Relaxed structures: Fdd2 Y3Ge5(011) on Fm-3m Cu(100)

1 cell of Y3Ge5(011) on 10 of Cu(100), with [100] along [01-3]; the film is strained by +2.3% and −1.8% in the plane and −0.1% along its normal. The learned potential PET-MAD placed the film on the substrate, for up to three pairs of terminations. DFT then relaxed up to 6 Å on each side of the interface, with the rest of the substrate held and the rest of the film rigid, and the same atoms of each slab alone.

The interface (70 Cu, 30 Ge and 18 Y atoms), relaxed in r2SCAN+rVV10:
118
Lattice="2.5239 5.0479 0 -10.0957 5.0479 0 0 0 40.32" pbc="T T F"
Cu -2.524 2.523 6.696
Cu 0 2.523 6.696
Cu -7.572 5.047 6.696
Cu -5.048 5.047 6.696
Cu -2.524 5.047 6.696
Cu 0 5.047 6.696
Cu 2.524 5.047 6.696
Cu -7.572 7.571 6.696
Cu -5.048 7.571 6.696
Cu -2.524 7.571 6.696
Cu -1.263 1.261 8.414
Cu -6.311 3.784 8.414
Cu -3.787 3.784 8.414
Cu -1.263 3.784 8.414
Cu 1.261 3.785 8.414
Cu -8.834 6.308 8.414
Cu -6.31 6.308 8.414
Cu -3.787 6.308 8.414
Cu -1.263 6.308 8.414
Cu -6.31 8.832 8.414
Cu 0.001 0.001 10.192
Cu -5.047 2.525 10.192
Cu -2.523 2.525 10.192
Cu 0.001 2.525 10.192
Cu -7.571 5.049 10.192
Cu -5.047 5.049 10.192
Cu -2.523 5.049 10.192
Cu 0.001 5.049 10.192
Cu -7.571 7.573 10.192
Cu -5.047 7.573 10.192
Cu -1.262 1.262 11.945
Cu -6.31 3.786 11.945
Cu -3.786 3.786 11.945
Cu -1.262 3.786 11.945
Cu 1.262 3.786 11.945
Cu -8.834 6.31 11.945
Cu -6.31 6.31 11.945
Cu -3.786 6.31 11.945
Cu -1.262 6.31 11.945
Cu -6.31 8.834 11.945
Cu 0.006 0.013 13.732
Cu -2.512 2.512 13.708
Cu 0.028 2.527 13.75
Cu -5.065 5.047 13.709
Cu -2.523 5.03 13.688
Cu 0.025 5.045 13.721
Cu -7.587 5.055 13.733
Cu -5.067 7.576 13.739
Cu -2.54 7.563 13.705
Cu -7.572 7.576 13.753
Cu -3.799 3.762 15.435
Cu -1.278 6.285 15.444
Cu -1.243 1.289 15.512
Cu -6.311 3.776 15.479
Cu -1.261 3.802 15.465
Cu 1.299 3.825 15.536
Cu -6.326 6.278 15.516
Cu -3.783 6.255 15.461
Cu -8.825 6.314 15.572
Cu -6.319 8.88 15.552
Cu -2.547 2.546 17.207
Cu -0.078 5.164 17.228
Cu -2.466 7.42 17.218
Cu -5.054 7.481 17.162
Cu -0.043 2.606 17.264
Cu -5.019 4.969 17.27
Cu -2.544 4.989 17.301
Cu -7.498 7.62 17.33
Cu -7.536 5.048 17.406
Cu -0.007 0.124 17.463
Ge -6.335 3.367 18.919
Ge 0.954 4.018 18.988
Ge -3.716 3.785 19.097
Ge -8.65 6.461 19.21
Y -1.417 1.979 19.837
Y -5.726 6.165 19.849
Ge -0.934 4.889 20.591
Ge -7.824 4.069 20.758
Y -2.427 7.464 21.494
Y -8.129 8.62 21.606
Ge 0.165 1.296 22.407
Ge -4.165 5.196 22.357
Ge 0.176 6.087 22.592
Ge -5.476 7.331 22.649
Y -1.584 3.793 23.334
Y -7.223 5.115 23.395
Ge -4.421 3.284 24.294
Ge -8.519 7.67 24.303
Y 1.682 5.419 25.193
Y -4.054 6.543 25.186
Ge -6.02 8.757 25.637
Ge -1.27 5.606 25.67
Ge -0.282 3.176 25.975
Ge -5.975 4.402 25.973
Y -3.181 3.135 26.968
Y -7.67 6.744 26.971
Ge -2.524 5.885 27.864
Ge -6.941 9.623 27.852
Ge -5.046 5.532 28.043
Ge -0.622 1.763 28.052
Y 0.152 4.535 28.677
Y -4.272 8.292 28.677
Ge -3.499 2.041 29.68
Ge -7.003 7.684 29.674
Y -3.469 4.832 30.521
Y -9.205 5.964 30.517
Ge -1.049 3.224 31.109
Ge -6.469 4.987 31.121
Ge 1.517 3.881 31.277
Ge -2.932 7.594 31.281
Y -0.217 6.181 32.372
Y -5.817 7.605 32.371
Ge -2.022 3.934 33.408
Ge -7.62 5.349 33.418
Ge -3.117 6.275 33.492
Ge -7.628 9.869 33.482
Y 0.592 2.626 33.714
Y -5.009 4.043 33.719

The strained slab of Fdd2 Y3Ge5(011) alone (30 Ge and 18 Y atoms), relaxed in r2SCAN+rVV10:
48
Lattice="2.5239 5.0479 0 -10.0957 5.0479 0 0 0 28" pbc="T T F"
Ge 0.639 4.24 6.545
Ge -3.78 8.036 6.545
Y -1.183 2.029 7.568
Y -5.625 5.771 7.567
Ge -3.139 4.316 8.195
Ge -8.627 5.963 8.207
Ge -0.779 5.062 8.267
Ge -5.283 8.676 8.273
Y -2.516 7.327 9.289
Y -8.137 8.709 9.295
Ge -4.352 5.132 10.244
Ge 0.09 1.403 10.254
Ge 0.091 6.077 10.428
Ge -5.572 7.369 10.435
Y -1.651 3.79 11.076
Y -7.31 5.089 11.08
Ge -4.437 3.261 12.045
Ge -8.534 7.646 12.054
Y 1.666 5.396 12.944
Y -4.069 6.52 12.937
Ge -1.286 5.583 13.421
Ge -6.036 8.733 13.389
Ge -0.298 3.153 13.726
Ge -5.99 4.378 13.724
Y -3.197 3.111 14.719
Y -7.686 6.721 14.722
Ge -2.54 5.861 15.615
Ge -6.957 9.6 15.603
Ge -0.637 1.74 15.803
Ge -5.061 5.509 15.795
Y 0.136 4.511 16.429
Y -4.288 8.268 16.428
Ge -3.514 2.018 17.431
Ge -7.018 7.66 17.425
Y -3.484 4.808 18.272
Y -9.221 5.941 18.269
Ge -1.064 3.201 18.86
Ge -6.485 4.964 18.872
Ge 1.501 3.858 19.028
Ge -2.948 7.571 19.032
Y -0.233 6.158 20.124
Y -5.832 7.582 20.123
Ge -2.037 3.911 21.159
Ge -7.636 5.326 21.169
Ge -3.132 6.252 21.243
Ge -7.644 9.845 21.233
Y 0.576 2.603 21.465
Y -5.024 4.02 21.47

The interface (70 Cu, 30 Ge and 18 Y atoms), relaxed in r2SCAN+rVV10:
118
Lattice="2.5239 5.0479 0 -10.0957 5.0479 0 0 0 40.96" pbc="T T F"
Cu -2.524 2.523 6.742
Cu 0 2.523 6.742
Cu -7.572 5.047 6.742
Cu -5.048 5.047 6.742
Cu -2.524 5.047 6.742
Cu 0 5.047 6.742
Cu 2.524 5.047 6.742
Cu -7.572 7.571 6.742
Cu -5.048 7.571 6.742
Cu -2.524 7.571 6.742
Cu -1.263 1.261 8.46
Cu -6.311 3.784 8.46
Cu -3.787 3.784 8.46
Cu -1.263 3.784 8.46
Cu 1.261 3.785 8.46
Cu -8.834 6.308 8.46
Cu -6.31 6.308 8.46
Cu -3.787 6.308 8.46
Cu -1.263 6.308 8.46
Cu -6.31 8.832 8.46
Cu 0.001 0.001 10.238
Cu -5.047 2.525 10.238
Cu -2.523 2.525 10.238
Cu 0.001 2.525 10.238
Cu -7.571 5.049 10.238
Cu -5.047 5.049 10.238
Cu -2.523 5.049 10.238
Cu 0.001 5.049 10.238
Cu -7.571 7.573 10.238
Cu -5.047 7.573 10.238
Cu -1.262 1.262 11.992
Cu -6.31 3.786 11.992
Cu -3.786 3.786 11.992
Cu -1.262 3.786 11.992
Cu 1.262 3.786 11.992
Cu -8.834 6.31 11.992
Cu -6.31 6.31 11.992
Cu -3.786 6.31 11.992
Cu -1.262 6.31 11.992
Cu -6.31 8.834 11.992
Cu -5.043 2.548 13.748
Cu -2.505 2.529 13.772
Cu 0.005 2.512 13.79
Cu -7.578 5.046 13.783
Cu -2.517 5.026 13.761
Cu 0.002 5.035 13.771
Cu -5.051 5.058 13.754
Cu -7.582 7.565 13.812
Cu -5.073 7.605 13.772
Cu -7.573 10.067 13.771
Cu -3.779 6.349 15.425
Cu -1.246 6.331 15.482
Cu -1.261 1.215 15.567
Cu -6.265 3.829 15.58
Cu -3.813 3.79 15.563
Cu -1.261 3.775 15.593
Cu 1.239 3.795 15.576
Cu -8.883 6.24 15.565
Cu -6.312 6.279 15.564
Cu -6.293 8.85 15.63
Cu -2.539 5.191 17.101
Cu -7.655 7.494 17.177
Cu -4.928 7.534 17.181
Cu -0.165 2.418 17.35
Cu -2.625 2.458 17.301
Cu -4.989 5.106 17.411
Cu 0.067 5.077 17.414
Cu -5.038 2.668 17.536
Cu -7.445 4.995 17.516
Cu -7.492 10.042 17.543
Ge 1.051 3.343 19.098
Ge -3.727 6.348 19.206
Y -1.803 4.101 19.388
Y -6.253 7.947 19.435
Ge -3.649 1.86 19.599
Ge -8.223 5.769 19.73
Y -5.5 4.344 20.648
Y -1.031 0.672 20.699
Ge -0.372 3.344 21.742
Ge -4.673 7.177 21.719
Ge -2.988 3.108 21.91
Ge -8.538 4.347 21.942
Y -2.057 5.839 22.561
Y -7.749 7.094 22.559
Ge 1.059 4.618 23.48
Ge -4.87 5.28 23.475
Y -1.284 2.375 24.426
Y -4.496 8.547 24.419
Ge -4.236 2.562 24.903
Ge -8.986 5.713 24.871
Ge -0.725 5.18 25.208
Ge -6.417 6.405 25.206
Y -3.623 5.139 26.202
Y -8.112 8.748 26.204
Ge 0.188 1.532 27.085
Ge -5.49 2.841 27.097
Ge -1.064 3.767 27.285
Ge -5.488 7.536 27.277
Y -2.815 1.491 27.911
Y -7.239 5.248 27.91
Ge -4.012 4.044 28.901
Ge -7.486 9.755 28.892
Y 0.426 2.884 29.753
Y -3.888 6.88 29.758
Ge -1.5 5.169 30.224
Ge -6.867 7.043 30.226
Ge 1.027 5.795 30.549
Ge -5.851 4.651 30.552
Y -3.109 3.162 31.587
Y -8.757 4.494 31.578
Ge -2.416 6.107 32.463
Ge -8.17 7.217 32.469
Ge -0.558 1.717 32.648
Ge -6.07 3.321 32.655
Y 0.068 4.532 33.187
Y -5.42 6.175 33.19
Ge -2.933 4.701 34.305
Ge -7.354 8.483 34.304

The strained slab of Fdd2 Y3Ge5(011) alone (30 Ge and 18 Y atoms), relaxed in r2SCAN+rVV10:
48
Lattice="2.5239 5.0479 0 -10.0957 5.0479 0 0 0 28" pbc="T T F"
Y -1.829 4.187 6.507
Y -6.301 7.867 6.508
Ge -3.634 6.572 6.747
Ge -3.63 1.982 6.831
Ge 0.806 2.832 6.755
Ge -8.142 5.582 6.832
Y -1.043 0.578 7.965
Y -5.465 4.355 7.961
Ge -0.364 3.357 8.946
Ge -4.754 7.192 8.942
Ge -2.928 3.064 9.084
Ge -8.582 4.372 9.088
Y -2.111 5.84 9.715
Y -7.79 7.101 9.718
Ge 1.09 4.619 10.713
Ge -4.89 5.277 10.706
Y -1.316 2.374 11.596
Y -4.528 8.546 11.589
Ge -9.018 5.711 12.041
Ge -4.268 2.561 12.073
Ge -0.756 5.179 12.378
Ge -6.449 6.404 12.376
Y -3.655 5.137 13.372
Y -8.144 8.747 13.374
Ge 0.156 1.53 14.255
Ge -5.522 2.839 14.267
Ge -5.52 7.535 14.447
Ge -1.096 3.765 14.455
Y -2.846 1.489 15.081
Y -7.27 5.247 15.08
Ge -4.044 4.043 16.072
Ge -7.518 9.753 16.062
Y 0.394 2.882 16.923
Y -3.92 6.879 16.928
Ge -1.531 5.167 17.395
Ge -6.899 7.041 17.396
Ge -5.882 4.65 17.723
Ge 0.995 5.793 17.719
Y -8.788 4.493 18.748
Y -3.141 3.161 18.757
Ge -2.448 6.106 19.634
Ge -8.201 7.216 19.639
Ge -0.59 1.715 19.819
Ge -6.101 3.319 19.825
Y 0.037 4.531 20.357
Y -5.451 6.173 20.36
Ge -2.965 4.7 21.475
Ge -7.386 8.482 21.474
